Relaxed structures: β-Al0.5In0.5GaO3/β-AlIn0.5Ga0.5O3 on β-AlIn0.5Ga0.5O3(−201)

Each layer is strained to the substrate's lattice, and an alloy is one ordered cell. In a superlattice, the layers' middles were held while the interfaces relaxed.

Bulk beta-Al0.5In0.5GaO3, strained in its (-201) plane (Al0.5In0.5GaO3), relaxed in r2SCAN:
{"group": "P2/m", "cell": {"a": 5.916, "b": 3.068, "c": 12.446, "beta": 103.55}, "sites": [["Al", "2n", 0.1536, 0.5, 0.3529], ["Ga", "2m", 0.2956, 0, 0.5876], ["Ga", "2n", 0.198, 0.5, 0.9008], ["In", "2m", 0.3372, 0, 0.1632], ["O", "2m", 0.0414, 0, 0.6515], ["O", "2m", 0.2295, 0, 0.9857], ["O", "2m", 0.3842, 0, 0.342], ["O", "2n", 0.0975, 0.5, 0.1901], ["O", "2n", 0.2574, 0.5, 0.5039], ["O", "2n", 0.4214, 0.5, 0.8245]]}

A superlattice of the two layers (18 Al, 18 Ga, 12 In and 72 O atoms), relaxed in r2SCAN:
120
Lattice="14.9797 0 0 0 3.068 0 5.8848 0 28.4397" pbc="T T T"
In 5.024 0 0.022
In 9.962 0 0.009
Al 2.193 1.534 0.014
O 13.4 0 0.892
O 11.107 1.534 1.009
O 3.137 0 1.081
O 5.747 1.534 1.222
O 0.85 1.534 1.262
O 8.28 0 1.364
Ga 15.003 0 1.837
Ga 7.409 1.534 1.915
Ga 3.458 0 2.945
Ga 11.074 1.534 2.858
O 10.207 0 3.413
O 2.633 1.534 3.532
O 12.731 1.534 3.557
O 15.31 0 3.701
O 7.391 1.534 3.763
O 5.081 0 3.855
Al 1.262 1.534 4.747
In 8.534 0 4.78
In 13.422 0 4.778
Al 5.712 1.534 4.807
O 1.891 0 5.7
O 14.566 1.534 5.793
O 6.644 0 5.859
O 4.341 1.534 6.027
O 9.234 1.534 5.992
O 11.756 0 6.139
Ga 3.512 0 6.609
Ga 10.891 1.534 6.695
Ga 14.552 1.534 7.639
Ga 6.952 0 7.725
O 13.686 0 8.195
O 6.122 1.534 8.308
O 16.208 1.534 8.342
O 3.819 0 8.475
O 10.877 1.534 8.541
O 8.572 0 8.635
Al 4.751 1.534 9.527
In 12.021 0 9.556
In 16.908 0 9.554
Al 9.201 1.534 9.588
O 5.382 0 10.479
O 10.133 0 10.633
O 3.072 1.534 10.572
O 7.83 1.534 10.802
O 12.711 1.534 10.777
O 15.236 0 10.921
Ga 7.005 0 11.389
Ga 14.369 1.534 11.476
Ga 3.054 1.534 12.419
Ga 10.44 0 12.497
O 17.163 0 12.97
O 4.716 1.534 13.112
O 9.613 1.534 13.072
O 7.326 0 13.253
O 14.336 1.534 13.325
O 12.042 0 13.442
In 5.439 0 14.312
In 15.481 0 14.325
Al 8.27 1.534 14.32
Al 12.666 1.534 14.395
O 8.941 0 15.257
O 6.584 1.534 15.336
O 13.604 0 15.46
O 16.199 1.534 15.516
O 11.259 1.534 15.591
O 3.754 0 15.659
Al 10.518 0 16.105
Ga 17.86 1.534 16.194
Ga 6.517 1.534 17.181
Al 13.881 0 17.262
O 5.64 0 17.711
O 13.139 1.534 17.765
O 10.808 0 17.906
O 8.182 1.534 17.854
O 17.779 1.534 18.041
O 15.441 0 18.141
In 3.946 0 19.048
In 8.934 0 19.022
Al 11.759 1.534 18.995
Al 16.103 1.534 19.08
O 12.424 0 19.933
O 10.08 1.534 20.032
O 17.053 0 20.163
O 4.689 1.534 20.224
O 14.724 1.534 20.304
O 7.233 0 20.365
Al 13.987 0 20.811
Ga 6.354 1.534 20.894
Ga 9.994 1.534 21.88
Al 17.341 0 21.963
O 9.115 0 22.409
O 16.604 1.534 22.47
O 14.274 0 22.611
O 11.659 1.534 22.55
O 6.267 1.534 22.742
O 18.904 0 22.841
In 12.402 0 23.726
Al 15.224 1.534 23.694
In 7.414 0 23.752
Al 19.568 1.534 23.779
O 15.886 0 24.633
O 13.549 1.534 24.733
O 5.539 0 24.868
O 8.166 1.534 24.92
O 18.188 1.534 25.008
O 10.708 0 25.063
Al 17.446 0 25.512
Ga 9.831 1.534 25.592
Ga 13.467 1.534 26.58
Al 5.83 0 26.669
O 12.594 0 27.115
O 20.068 1.534 27.183
O 17.724 0 27.314
O 15.129 1.534 27.257
O 9.764 1.534 27.438
O 7.407 0 27.516
Al 18.661 1.534 28.379
